Relaxed point defects in InScCu2O4 (P2/m)

Each is one defect in a periodic cell, named by the atoms that it adds and removes. Nearby atoms may have rearranged, and its site needn't be the most stable one. Unless it was free, the lattice is the bulk crystal's, which may come from another functional.

Sc in place of one O atom (Cu16In8O31Sc9, charge +3), loosely relaxed in r2SCAN:
64
Lattice="-3.7946 6.5223 -5.7401 -3.7946 -6.5223 -5.7401 -11.3316 0 -0.0336" pbc="T T T"
In -7.56 -0.001 -11.43
In -13.222 0.085 -11.343
O -11.179 0.005 -10.466
O -16.857 0.165 -10.274
Cu -13.686 1.646 -9.15
Cu -6.143 -0.852 -8.678
Cu -11.36 0.066 -8.651
Cu -11.305 -3.256 -8.616
Cu -14.077 -1.767 -8.607
Cu -8.466 -1.779 -8.639
Cu -8.484 1.628 -8.617
Cu -11.361 3.2 -8.65
Sc -16.448 1.629 -8.479
O -14.612 1.631 -7.398
O -5.722 0.134 -7.009
O -5.719 3.128 -7.008
O -14.15 -4.893 -6.822
O -8.419 -4.89 -6.846
O -11.346 -3.262 -6.768
O -5.651 -3.244 -6.847
O -14.062 -1.7 -6.772
O -8.475 -1.72 -6.805
O -11.382 -0.012 -6.822
O -8.42 1.631 -6.802
O -11.384 3.275 -6.82
O -14.061 4.959 -6.775
O -8.476 4.985 -6.806
Sc -12.316 -4.89 -5.996
Sc -6.575 -4.89 -5.851
In -15.096 -0.003 -5.902
In -15.097 3.267 -5.902
Sc -6.61 -1.663 -5.782
In -9.398 -0.033 -5.826
In -9.397 3.296 -5.828
Sc -6.612 4.927 -5.783
In -3.765 -3.264 -5.687
Sc -12.219 -1.629 -5.721
Sc -12.122 1.632 -5.725
Sc -12.223 4.896 -5.712
In -9.426 -3.342 -5.606
Sc -6.627 1.635 -5.605
O -13.21 0.077 -4.817
O -4.687 1.631 -4.79
O -13.211 3.184 -4.816
O -4.731 -4.894 -4.696
O -7.383 -3.263 -4.724
O -10.39 -1.581 -4.688
O -4.745 -1.567 -4.74
O -7.47 -0.035 -4.721
O -10.357 1.632 -4.743
O -7.47 3.301 -4.72
O -10.39 4.844 -4.687
O -4.746 4.829 -4.739
O -13.064 -3.429 -4.534
Cu -13.259 0.039 -2.973
Cu -13.267 3.222 -2.972
Cu -2.341 -2.41 -2.939
Cu -10.278 -1.501 -2.869
Cu -4.669 -1.481 -2.9
Cu -7.51 -0.003 -2.876
Cu -10.34 1.632 -2.914
Cu -4.631 1.632 -2.937
O -1.856 -0.016 -1.107
O -7.55 0.002 -1.027

Sc in place of one O atom (Cu16In8O31Sc9, charge +5), loosely relaxed in r2SCAN:
64
Lattice="-3.7946 6.5223 -5.7401 -3.7946 -6.5223 -5.7401 -11.3316 0 -0.0336" pbc="T T T"
In -13.308 0.008 -11.478
O -11.342 0.025 -10.491
O -8.171 -1.519 -10.108
Cu -14.218 -1.664 -8.663
Cu -11.371 0.043 -8.668
Cu -8.6 1.633 -8.703
Cu -14.205 1.794 -8.666
Cu -9.43 -1.392 -8.618
Cu -11.393 3.16 -8.65
Sc -6.708 -1.822 -8.414
Cu -16.397 0.88 -8.391
O -5.87 -0.273 -7.128
O -5.849 -3.161 -6.963
O -8.321 -1.667 -6.964
O -8.547 -4.915 -6.873
O -11.331 -3.139 -6.901
O -8.497 1.631 -6.872
O -14.121 -4.965 -6.784
O -14.119 -1.661 -6.841
O -11.383 -0.005 -6.837
O -14.109 1.723 -6.822
O -11.414 3.175 -6.824
O -5.658 3.336 -6.779
O -14.144 4.942 -6.78
O -8.545 4.893 -6.825
Sc -12.193 -4.708 -6.011
Sc -6.684 -4.886 -5.858
In -15.109 -0.014 -5.886
Sc -12.233 4.759 -5.94
Sc -6.757 4.903 -5.853
In -15.113 -3.259 -5.791
In -9.416 -3.24 -5.816
In -9.412 -0.005 -5.815
Sc -12.247 1.537 -5.81
Sc -6.652 1.657 -5.832
In -9.47 3.236 -5.752
Sc -12.27 -1.605 -5.717
In -3.779 3.283 -5.655
Sc -6.618 -1.636 -5.456
O -4.819 -4.867 -4.802
O -13.14 -3.298 -4.753
O -13.203 0.012 -4.765
O -4.808 1.551 -4.81
O -7.501 3.241 -4.79
O -10.491 -4.841 -4.749
O -7.539 -3.307 -4.73
O -10.36 -1.619 -4.748
O -4.719 -1.609 -4.736
O -7.511 0.048 -4.717
O -10.428 1.598 -4.712
O -10.493 4.88 -4.744
O -13.276 3.615 -4.438
Cu -4.809 1.501 -2.966
Cu -7.475 3.35 -2.978
Cu -13.096 -3.267 -2.917
Cu -10.324 -1.595 -2.9
Cu -4.732 -1.58 -2.908
Cu -7.63 0.015 -2.872
Cu -13.224 0.058 -2.949
Cu -10.393 1.498 -2.89
Cu -12.612 2.563 -2.917
O -1.982 -0.04 -1.092
O -7.71 0.003 -1.018
In -0.116 0 -0.104

Sc in place of one O atom (Cu16In8O31Sc9, charge -1), loosely relaxed in r2SCAN:
64
Lattice="-3.7946 6.5223 -5.7401 -3.7946 -6.5223 -5.7401 -11.3316 0 -0.0336" pbc="T T T"
In -13.364 0.029 -11.008
O -16.995 0 -10.53
O -11.074 0.253 -10.177
Cu -14.38 -1.809 -8.794
Cu -14.332 1.02 -8.839
Cu -16.985 -0.034 -8.685
Cu -8.366 1.424 -8.699
Sc -11.768 1.852 -8.675
Cu -5.732 -3.152 -8.632
Cu -10.889 -0.812 -8.571
Cu -8.579 -1.768 -8.501
O -12.044 3.085 -7.108
O -11.506 0.22 -7.034
O -14.32 1.559 -6.955
O -14.168 -4.87 -6.92
O -11.493 -3.235 -6.891
O -14.265 -1.663 -6.925
O -8.297 1.324 -6.872
O -14.291 4.928 -6.889
O -5.739 -3.199 -6.798
O -5.78 -0.07 -6.801
O -5.813 3.298 -6.798
O -8.547 -4.853 -6.685
O -8.567 -1.763 -6.64
O -8.368 5.36 -6.601
In -9.463 3.312 -6.314
Sc -12.373 -1.57 -5.971
Sc -12.346 4.84 -5.965
Sc -12.391 -4.868 -5.91
Sc -6.662 -4.902 -5.934
In -15.189 3.233 -5.876
In -9.491 0.029 -5.759
In -3.879 -0.006 -5.797
In -3.816 -3.233 -5.733
Sc -6.694 -1.656 -5.693
Sc -6.662 1.613 -5.703
Sc -6.648 4.929 -5.65
In -3.815 6.504 -5.733
Sc -12.395 1.675 -5.644
In -9.641 -3.312 -5.326
O -10.464 1.724 -4.878
O -10.62 4.557 -4.925
O -4.719 -4.895 -4.778
O -13.195 -3.222 -4.779
O -10.73 -1.331 -4.777
O -13.305 -0.019 -4.794
O -13.318 3.308 -4.752
O -7.64 3.251 -4.817
O -4.811 1.637 -4.652
O -4.782 -1.589 -4.588
O -7.528 -0.028 -4.637
O -4.757 4.85 -4.613
O -7.25 -3.385 -4.501
Cu -5.945 -3.01 -3.058
Cu -10.74 -1.426 -2.952
Cu -10.424 1.769 -3.03
Cu -7.677 3.294 -2.983
Cu -1.925 -3.179 -2.902
Cu -1.95 -0.101 -2.911
Cu -7.388 0.059 -2.819
Cu -4.811 1.607 -2.787
Cu -4.567 -1.099 -2.747
O -1.915 -0.039 -1.069
O -7.581 0.064 -1.005

Sc in place of one O atom (Cu16In8O31Sc9, charge -3), loosely relaxed in r2SCAN:
64
Lattice="-3.7946 6.5223 -5.7401 -3.7946 -6.5223 -5.7401 -11.3316 0 -0.0336" pbc="T T T"
In -7.377 0.124 -10.98
O -11.272 0.077 -10.481
Cu -16.869 0.196 -9.11
Cu -8.514 1.946 -8.761
Cu -17.054 2.619 -8.755
Cu -14.996 -1.297 -8.723
Cu -14.87 1.355 -8.658
Cu -9.753 -1.675 -8.618
Cu -11.317 0.155 -8.643
Cu -11.335 3.258 -8.537
Sc -7.042 -1.784 -8.401
O -8.5 -4.964 -6.97
O -6.422 -3.094 -7.035
O -8.656 -1.606 -6.967
O -13.734 -1.398 -7.012
O -6.316 -0.298 -7.003
O -8.516 1.699 -6.913
O -13.908 1.771 -6.875
O -8.33 4.916 -6.914
O -11.325 -3.262 -6.807
O -11.309 0.12 -6.807
O -5.705 3.387 -6.847
O -13.852 -5.153 -6.722
O -11.364 3.306 -6.7
O -14.077 4.945 -6.67
In -15.233 0.009 -6.44
In -14.938 -3.201 -6.334
Sc -6.596 1.602 -6.08
Sc -6.568 -4.85 -5.906
In -15.099 3.234 -5.88
In -9.392 -3.263 -5.782
In -9.416 0.039 -5.768
In -9.382 3.289 -5.759
Sc -12.26 -1.536 -5.682
Sc -6.522 4.901 -5.742
Sc -12.196 -4.775 -5.583
Sc -12.294 1.647 -5.628
Sc -12.24 4.853 -5.571
Sc -6.575 -1.623 -5.428
O -4.789 1.471 -4.969
O -4.836 -4.527 -4.87
O -4.634 -1.531 -4.931
O -13.237 -3.114 -4.842
O -7.452 3.175 -4.753
O -10.257 -4.846 -4.71
O -10.321 -1.604 -4.651
O -10.33 1.641 -4.68
O -10.25 4.884 -4.732
O -7.539 -3.296 -4.639
O -12.994 0.051 -4.584
O -7.546 0.055 -4.649
O -13.286 3.259 -4.54
O -4.722 4.675 -4.392
Cu -4.566 -1.561 -3.053
Cu -4.808 1.404 -3.09
Cu -7.561 3.068 -2.909
Cu -10.264 -1.474 -2.789
Cu -12.889 0.129 -2.757
Cu -7.676 0.068 -2.786
Cu -10.299 1.431 -2.83
Cu -12.383 3.033 -2.771
O -7.637 -0.01 -0.919
O -1.704 -0.017 -0.875
In -5.623 -0.002 -0.052

Sc in place of one O atom (Cu16In8O31Sc9, charge +2, atomic moments summing to 0.8 μB), loosely relaxed in r2SCAN:
64
Lattice="-3.7946 6.5223 -5.7401 -3.7946 -6.5223 -5.7401 -11.3316 0 -0.0336" pbc="T T T"
In -13.359 0.012 -11.455
In -7.533 -0.014 -11.18
O -11.378 0.012 -10.542
O -14.488 -1.486 -10.167
O -14.684 1.21 -10.079
Cu -6.427 -0.07 -8.846
Cu -13.735 2.441 -8.838
Cu -13.664 -2.497 -8.703
Cu -11.376 0.025 -8.725
Cu -8.533 1.711 -8.662
Cu -8.545 -1.746 -8.645
Sc -15.08 -0.055 -8.443
O -5.517 -0.002 -7.068
O -14.233 -1.477 -7.011
O -14.254 1.455 -7.046
O -5.743 -3.239 -6.934
O -11.402 0.013 -6.911
O -5.782 3.255 -6.918
O -14.159 -4.937 -6.823
O -11.317 -3.295 -6.771
O -8.493 -1.639 -6.816
O -8.487 1.653 -6.834
O -11.345 3.291 -6.801
O -14.167 4.933 -6.812
O -8.632 4.878 -6.755
O -8.639 -4.845 -6.735
Sc -6.642 -4.892 -5.865
Sc -12.326 -4.81 -5.856
In -15.179 -3.254 -5.903
Sc -12.299 -1.593 -5.879
Sc -6.605 -1.627 -5.871
Sc -12.325 1.6 -5.903
In -15.19 3.241 -5.939
Sc -12.332 4.795 -5.861
In -9.453 0.022 -5.828
Sc -6.623 1.649 -5.85
Sc -6.65 4.915 -5.845
In -9.46 3.243 -5.664
In -9.412 -3.186 -5.53
In -3.794 0.017 -5.42
O -13.262 -3.175 -4.873
O -13.284 3.168 -4.882
O -7.355 -3.204 -4.753
O -7.461 0.013 -4.79
O -10.504 1.602 -4.752
O -4.879 -4.781 -4.741
O -4.805 -1.661 -4.708
O -10.533 -1.472 -4.746
O -13.145 0.013 -4.745
O -4.827 1.681 -4.697
O -7.492 3.227 -4.728
O -4.905 4.749 -4.728
Cu -2.003 -3.211 -3.006
Cu -2.008 3.259 -3.016
Cu -7.528 -3.233 -2.918
Cu -4.876 -1.726 -2.858
Cu -10.434 -1.574 -2.908
Cu -13.092 -0.006 -2.891
Cu -7.558 0.007 -2.923
Cu -10.413 1.573 -2.916
Cu -7.501 3.197 -2.886
Cu -4.894 1.752 -2.841
O -7.702 -0.008 -1.049
O -1.856 -0.005 -1.028

Sc in place of one O atom (Cu16In8O31Sc9, charge +4, atomic moments summing to 0.7 μB), loosely relaxed in r2SCAN:
64
Lattice="-3.7946 6.5223 -5.7401 -3.7946 -6.5223 -5.7401 -11.3316 0 -0.0336" pbc="T T T"
In -7.543 0.048 -11.329
O -11.304 0.036 -10.497
Cu -16.943 0.693 -8.816
Cu -14.173 -1.586 -8.679
Cu -11.356 0.026 -8.672
Cu -14.337 1.653 -8.66
Cu -8.489 1.734 -8.705
Cu -16.956 3.209 -8.688
Cu -9.491 -1.584 -8.56
Cu -11.349 3.24 -8.63
Sc -6.738 -1.827 -8.46
O -5.854 -0.211 -7.064
O -5.847 -3.13 -6.995
O -8.324 -1.661 -6.951
O -8.512 -4.891 -6.867
O -11.325 -3.164 -6.872
O -14.105 -1.604 -6.858
O -8.483 1.643 -6.879
O -14.123 -4.92 -6.812
O -11.383 0.015 -6.84
O -14.131 1.676 -6.824
O -11.415 3.223 -6.799
O -5.679 3.297 -6.816
O -8.453 4.898 -6.807
O -14.138 4.961 -6.764
Sc -12.213 -4.741 -5.951
Sc -6.633 -4.901 -5.873
In -15.112 -3.219 -5.869
In -15.132 -0.002 -5.878
Sc -6.629 1.634 -5.864
Sc -12.243 4.811 -5.885
In -9.411 -3.257 -5.753
In -9.418 0.013 -5.828
Sc -12.263 1.566 -5.802
In -15.121 3.279 -5.769
In -9.434 3.255 -5.754
Sc -6.634 4.901 -5.773
Sc -12.267 -1.589 -5.723
Sc -6.614 -1.627 -5.471
O -4.82 -4.763 -4.787
O -13.163 -3.253 -4.779
O -4.808 1.574 -4.796
O -7.483 3.223 -4.771
O -10.45 4.896 -4.756
O -10.474 -4.872 -4.749
O -7.51 -3.303 -4.718
O -10.359 -1.599 -4.738
O -4.717 -1.611 -4.73
O -13.185 0.021 -4.727
O -7.523 0.045 -4.722
O -10.425 1.615 -4.732
O -13.303 3.553 -4.467
O -4.548 4.884 -4.397
Cu -4.806 1.564 -2.955
Cu -7.508 3.271 -2.956
Cu -4.681 -1.631 -2.893
Cu -10.346 -1.507 -2.883
Cu -13.1 0.017 -2.889
Cu -7.648 0.03 -2.879
Cu -10.42 1.502 -2.905
Cu -12.685 2.503 -2.93
O -7.682 0.008 -1.032
O -1.832 -0.042 -1.012
In -5.675 0.009 -0.03

Sc in place of one O atom (Cu16In8O31Sc9, charge -2, atomic moments summing to 0.7 μB), loosely relaxed in r2SCAN:
64
Lattice="-3.7946 6.5223 -5.7401 -3.7946 -6.5223 -5.7401 -11.3316 0 -0.0336" pbc="T T T"
In -7.385 0.117 -10.999
O -11.264 0.048 -10.481
Cu -16.87 0.242 -9.112
Cu -8.552 1.93 -8.761
Cu -14.96 -1.281 -8.723
Cu -14.828 1.318 -8.681
Cu -17 2.954 -8.733
Cu -9.733 -1.671 -8.598
Cu -11.319 0.138 -8.643
Cu -11.336 3.258 -8.544
Sc -7.035 -1.788 -8.402
O -8.492 -4.965 -6.959
O -6.412 -3.101 -7.036
O -8.63 -1.602 -6.952
O -13.747 -1.428 -6.962
O -6.301 -0.26 -7.03
O -8.509 1.696 -6.918
O -13.927 1.778 -6.865
O -8.326 4.904 -6.914
O -11.32 -3.249 -6.815
O -11.331 0.107 -6.806
O -5.703 3.284 -6.833
O -13.874 -5.137 -6.739
O -11.379 3.305 -6.709
O -14.097 4.939 -6.671
In -15.245 0.009 -6.441
In -14.961 -3.198 -6.328
Sc -6.639 1.571 -5.953
Sc -6.573 -4.859 -5.899
In -9.384 -3.257 -5.778
In -9.431 0.041 -5.782
In -15.096 3.223 -5.838
In -9.398 3.293 -5.774
Sc -12.172 -4.784 -5.666
Sc -12.255 -1.536 -5.662
Sc -6.524 4.893 -5.748
Sc -12.303 1.642 -5.632
Sc -12.246 4.847 -5.612
Sc -6.585 -1.634 -5.452
O -4.828 -4.536 -4.87
O -4.648 -1.545 -4.934
O -4.788 1.454 -4.944
O -13.212 -3.182 -4.822
O -7.472 3.176 -4.751
O -10.264 -4.844 -4.728
O -10.315 -1.604 -4.653
O -7.552 0.05 -4.655
O -10.335 1.648 -4.693
O -10.273 4.897 -4.747
O -7.53 -3.305 -4.642
O -12.977 0.048 -4.571
O -13.287 3.287 -4.528
O -4.733 4.661 -4.394
Cu -4.56 -1.573 -3.055
Cu -4.794 1.406 -3.072
Cu -7.568 3.095 -2.911
Cu -10.288 -1.48 -2.79
Cu -7.672 0.06 -2.798
Cu -10.303 1.442 -2.844
Cu -12.355 3.079 -2.798
Cu -12.873 0.073 -2.748
O -7.636 -0.016 -0.94
O -1.705 -0.037 -0.872
In -5.614 -0.004 -0.058

Sc in place of one Cu atom (Cu15In8O32Sc9, charge +2), relaxed in r2SCAN:
64
Lattice="-3.7946 6.5223 -5.7401 -3.7946 -6.5223 -5.7401 -11.3316 0 -0.0336" pbc="T T T"
O -11.32 -0.04 -10.459
O -16.987 0.087 -10.344
Cu -14.193 1.599 -8.662
Cu -11.354 -3.177 -8.632
Cu -14.092 -1.689 -8.611
Cu -8.619 -1.693 -8.645
Cu -11.36 -0.105 -8.632
Sc -17.019 1.081 -8.65
Cu -8.517 1.61 -8.595
O -5.727 0.09 -6.919
O -14.168 1.6 -6.853
O -14.174 -4.924 -6.831
O -8.491 -4.913 -6.773
O -5.719 -3.311 -6.792
O -11.372 -3.244 -6.807
O -14.122 -1.671 -6.786
O -8.495 -1.657 -6.825
O -11.395 -0.043 -6.803
O -8.423 1.601 -6.789
O -5.732 3.137 -6.847
O -11.412 3.269 -6.803
O -14.123 4.889 -6.777
O -8.486 4.869 -6.827
Sc -12.27 -4.9 -5.989
Sc -6.625 -1.663 -5.837
In -15.12 -0.031 -5.774
In -9.458 -0.032 -5.767
Sc -12.278 1.608 -5.785
In -15.123 3.239 -5.775
In -9.47 3.244 -5.788
Sc -6.638 4.875 -5.783
In -9.462 6.49 -5.754
Sc -6.639 -4.912 -5.736
In -9.45 -3.28 -5.728
In -3.798 -3.286 -5.745
Sc -12.279 -1.649 -5.736
Sc -12.291 4.859 -5.685
In -3.802 6.493 -5.743
Sc -6.647 1.621 -5.535
O -10.499 -4.923 -4.728
O -4.752 -4.921 -4.664
O -13.187 -3.39 -4.672
O -7.506 -3.251 -4.721
O -10.432 -1.654 -4.691
O -4.796 -1.635 -4.741
O -7.512 -0.072 -4.724
O -13.193 -0.019 -4.734
O -10.429 1.607 -4.745
O -4.744 1.6 -4.687
O -13.2 3.211 -4.733
O -7.545 3.279 -4.715
O -10.425 4.867 -4.692
O -4.797 4.852 -4.73
Cu -7.561 -3.217 -2.892
Cu -1.906 -2.79 -2.874
Cu -10.399 -1.616 -2.868
Cu -4.723 -1.62 -2.91
Cu -13.227 -0.059 -2.908
Cu -7.564 -0.122 -2.892
Cu -10.426 1.611 -2.919
Cu -4.696 1.619 -2.859
Cu -13.231 3.133 -2.91
O -7.613 -0.072 -1.061
O -1.932 -0.018 -1.048

Sc in place of one Cu atom (Cu15In8O32Sc9, charge +1, atomic moments summing to 0.8 μB), loosely relaxed in r2SCAN:
64
Lattice="-3.7946 6.5223 -5.7401 -3.7946 -6.5223 -5.7401 -11.3316 0 -0.0336" pbc="T T T"
In -7.589 -0.017 -11.44
O -11.308 -0.046 -10.462
O -16.962 0.066 -10.38
Cu -14.184 1.59 -8.672
Cu -11.357 -3.167 -8.631
Cu -14.085 -1.696 -8.611
Cu -8.626 -1.699 -8.649
Cu -11.36 -0.111 -8.631
Sc -17.025 1.065 -8.649
Cu -8.531 1.598 -8.585
O -5.752 0.068 -6.88
O -5.74 3.133 -6.853
O -14.164 -4.926 -6.832
O -8.472 -4.914 -6.78
O -5.722 -3.304 -6.795
O -11.38 -3.242 -6.807
O -14.118 -1.688 -6.782
O -8.502 -1.661 -6.826
O -11.406 -0.048 -6.799
O -14.139 1.615 -6.844
O -8.465 1.611 -6.759
O -11.418 3.27 -6.801
O -14.126 4.9 -6.771
O -8.484 4.875 -6.831
Sc -12.264 -4.91 -5.962
Sc -6.628 -1.654 -5.841
In -15.125 -0.018 -5.819
In -9.464 -0.032 -5.771
Sc -12.289 1.61 -5.782
In -15.122 3.228 -5.793
In -9.474 3.249 -5.787
Sc -6.634 4.869 -5.796
In -9.454 6.49 -5.751
Sc -6.628 -4.912 -5.738
In -9.445 -3.273 -5.732
In -3.796 -3.297 -5.728
Sc -12.284 -1.655 -5.723
Sc -12.29 4.866 -5.681
Sc -6.656 1.614 -5.558
O -10.454 -4.913 -4.76
O -4.78 -4.907 -4.673
O -13.178 -3.392 -4.665
O -7.5 -3.25 -4.723
O -10.434 -1.647 -4.688
O -4.793 -1.624 -4.748
O -7.519 -0.074 -4.717
O -13.202 -0.02 -4.733
O -10.446 1.608 -4.739
O -4.754 1.599 -4.688
O -13.198 3.218 -4.727
O -7.54 3.281 -4.714
O -4.801 4.835 -4.737
O -10.418 4.861 -4.694
Cu -7.56 -3.224 -2.892
Cu -1.898 -2.754 -2.873
Cu -10.409 -1.606 -2.863
Cu -4.713 -1.61 -2.916
Cu -13.227 -0.064 -2.907
Cu -7.564 -0.126 -2.891
Cu -10.433 1.616 -2.917
Cu -4.689 1.622 -2.863
Cu -1.9 3.141 -2.874
O -7.605 -0.075 -1.065
O -1.922 -0.019 -1.047

In in place of one O atom (Cu16In9O31Sc8, charge +1), loosely relaxed in r2SCAN:
64
Lattice="-3.7946 6.5223 -5.7401 -3.7946 -6.5223 -5.7401 -11.3316 0 -0.0336" pbc="T T T"
O -16.978 -0.024 -10.549
O -11.264 0.031 -10.468
In -13.527 1.912 -8.861
Cu -16.97 -3.133 -8.656
Cu -14.258 -1.587 -8.656
Cu -5.802 -0.275 -8.707
Cu -11.384 0.094 -8.655
Cu -8.454 -1.609 -8.647
Cu -8.531 1.63 -8.648
Cu -15.836 1.509 -7.946
O -14.144 -4.894 -6.854
O -8.268 -4.893 -6.939
O -11.439 -3.291 -6.889
O -5.698 0.004 -6.866
O -14.153 4.849 -6.868
O -5.667 -3.23 -6.805
O -8.471 -1.658 -6.835
O -14.157 -1.617 -6.823
O -11.395 0.021 -6.829
O -8.507 1.64 -6.833
O -11.369 3.237 -6.819
O -5.714 3.266 -6.844
O -8.513 4.972 -6.777
O -14.197 1.589 -6.678
Sc -12.336 -4.915 -5.917
In -9.45 -3.354 -5.932
In -9.495 -6.385 -5.777
Sc -6.554 -4.883 -5.782
In -15.106 -3.26 -5.784
Sc -12.263 -1.647 -5.838
Sc -6.622 -1.643 -5.788
In -9.459 -0.023 -5.798
Sc -6.669 1.639 -5.798
In -9.463 3.298 -5.773
Sc -12.268 4.887 -5.844
Sc -6.646 4.918 -5.772
Sc -12.269 1.62 -5.687
In -3.78 3.283 -5.658
In -3.764 -0.052 -5.595
O -13.151 -3.27 -4.788
O -7.463 -3.256 -4.751
O -10.416 -1.697 -4.798
O -7.52 -0.002 -4.792
O -4.841 1.625 -4.762
O -7.525 3.266 -4.779
O -4.706 -4.905 -4.729
O -4.787 -1.656 -4.677
O -13.12 -0.057 -4.713
O -10.402 1.624 -4.738
O -13.15 3.29 -4.735
O -10.459 4.934 -4.741
O -4.777 4.902 -4.717
Cu -13.243 -3.105 -2.972
Cu -10.382 -1.759 -2.967
Cu -7.597 0.022 -2.973
Cu -4.667 1.618 -2.972
Cu -7.638 3.2 -2.967
Cu -7.476 -3.236 -2.916
Cu -4.759 -1.608 -2.855
Cu -13.177 -0.122 -2.901
Cu -10.326 1.639 -2.928
O -7.654 -0.002 -1.156
O -1.899 -0.026 -1.058
In -11.319 -0.025 -0.089

In in place of one O atom (Cu16In9O31Sc8, charge +3), loosely relaxed in r2SCAN:
64
Lattice="-3.7946 6.5223 -5.7401 -3.7946 -6.5223 -5.7401 -11.3316 0 -0.0336" pbc="T T T"
O -11.355 -0.029 -10.502
In -6.013 -0.668 -8.948
Cu -14.331 -1.623 -8.703
Cu -11.374 0.052 -8.68
Cu -14.121 1.586 -8.659
Cu -11.282 3.078 -8.674
Cu -8.563 -1.742 -8.632
Cu -8.558 1.631 -8.639
Cu -16.439 1.488 -8.017
O -14.196 -1.646 -6.885
O -11.403 -0.001 -6.855
O -11.351 3.109 -6.862
O -5.732 3.219 -6.864
O -14.123 -4.989 -6.769
O -8.544 -4.914 -6.818
O -11.361 -3.253 -6.843
O -5.745 -3.276 -6.841
O -8.451 -1.665 -6.821
O -5.741 -0.024 -6.846
O -14.159 1.595 -6.832
O -8.466 1.599 -6.809
O -8.545 4.84 -6.803
O -14.181 4.896 -6.825
Sc -12.243 4.71 -6.071
Sc -12.244 -4.77 -5.876
Sc -12.304 -1.612 -5.858
Sc -6.672 -4.934 -5.809
In -15.152 -3.296 -5.831
In -9.473 -0.035 -5.816
Sc -6.691 4.866 -5.802
In -9.509 6.489 -5.777
In -9.448 -3.272 -5.732
Sc -6.64 -1.674 -5.669
In -3.794 -0.055 -5.7
Sc -12.284 1.551 -5.74
In -9.463 3.205 -5.718
In -3.808 3.233 -5.743
Sc -6.685 1.593 -5.643
O -13.215 -3.229 -4.809
O -10.466 -1.643 -4.754
O -13.195 -0.051 -4.751
O -13.184 3.251 -4.787
O -10.552 4.856 -4.787
O -10.469 -4.915 -4.728
O -4.81 -4.918 -4.733
O -7.517 -3.311 -4.742
O -4.777 -1.68 -4.705
O -7.559 -0.043 -4.693
O -10.441 1.573 -4.696
O -4.784 1.599 -4.724
O -7.529 3.247 -4.725
O -4.833 4.833 -4.717
Cu -2.007 -2.949 -2.963
Cu -13.216 3.217 -2.952
Cu -4.698 -1.739 -2.883
Cu -10.458 -1.558 -2.926
Cu -13.235 -0.13 -2.933
Cu -7.718 0.036 -2.867
Cu -10.344 1.474 -2.871
Cu -4.791 1.625 -2.897
Cu -7.491 3.196 -2.915
O -1.973 -0.045 -1.085
O -7.725 0 -1.023
In -0.098 -0.033 -0.055

In in place of one O atom (Cu16In9O31Sc8, charge -1), loosely relaxed in r2SCAN:
64
Lattice="-3.7946 6.5223 -5.7401 -3.7946 -6.5223 -5.7401 -11.3316 0 -0.0336" pbc="T T T"
O -16.999 -0.041 -10.502
O -11.207 0.061 -10.455
Cu -15.044 0.106 -9.451
In -14.062 2.231 -8.774
Cu -8.516 1.56 -8.654
Cu -11.322 3.141 -8.654
Cu -16.904 -3.135 -8.62
Cu -14.173 -1.985 -8.639
Cu -8.465 -1.576 -8.577
Cu -5.976 -0.067 -8.638
Cu -11.307 0.134 -8.641
O -8.31 -4.885 -6.903
O -11.461 -3.236 -6.887
O -14.127 -4.864 -6.798
O -5.614 -3.196 -6.775
O -14.147 -1.691 -6.828
O -8.479 -1.658 -6.753
O -5.79 0.014 -6.818
O -11.418 0.089 -6.825
O -8.486 1.644 -6.844
O -11.422 3.196 -6.832
O -5.719 3.295 -6.778
O -14.207 4.888 -6.821
O -8.534 5.021 -6.759
O -14.094 1.708 -6.641
Sc -12.278 -4.878 -5.886
In -15.121 0.017 -5.928
In -9.469 3.284 -5.86
Sc -12.304 4.855 -5.892
Sc -6.564 -4.856 -5.846
Sc -12.267 -1.605 -5.83
In -9.462 0.027 -5.799
Sc -6.634 1.654 -5.781
Sc -6.649 4.936 -5.759
In -9.447 -3.304 -5.691
Sc -6.602 -1.617 -5.723
In -9.479 -6.346 -5.644
In -3.75 -3.23 -5.623
Sc -12.294 1.628 -5.618
In -3.81 3.277 -5.629
O -10.522 -1.451 -4.755
O -7.539 0.037 -4.75
O -7.556 3.287 -4.779
O -4.715 -4.906 -4.724
O -13.107 -3.265 -4.731
O -7.293 -3.261 -4.72
O -4.729 -1.539 -4.683
O -13.223 -0.048 -4.748
O -4.821 1.591 -4.748
O -10.38 1.666 -4.705
O -13.177 3.339 -4.691
O -10.543 4.723 -4.73
O -4.793 4.919 -4.659
Cu -7.711 3.262 -2.961
Cu -13.102 -3.227 -2.899
Cu -10.535 -1.521 -2.916
Cu -4.71 -1.416 -2.852
Cu -13.244 -0.096 -2.93
Cu -7.648 0.052 -2.941
Cu -4.634 1.536 -2.948
Cu -10.289 1.714 -2.885
O -7.692 -0.016 -1.137
O -1.887 -0.024 -1.075
In -11.326 -0.004 -0.064
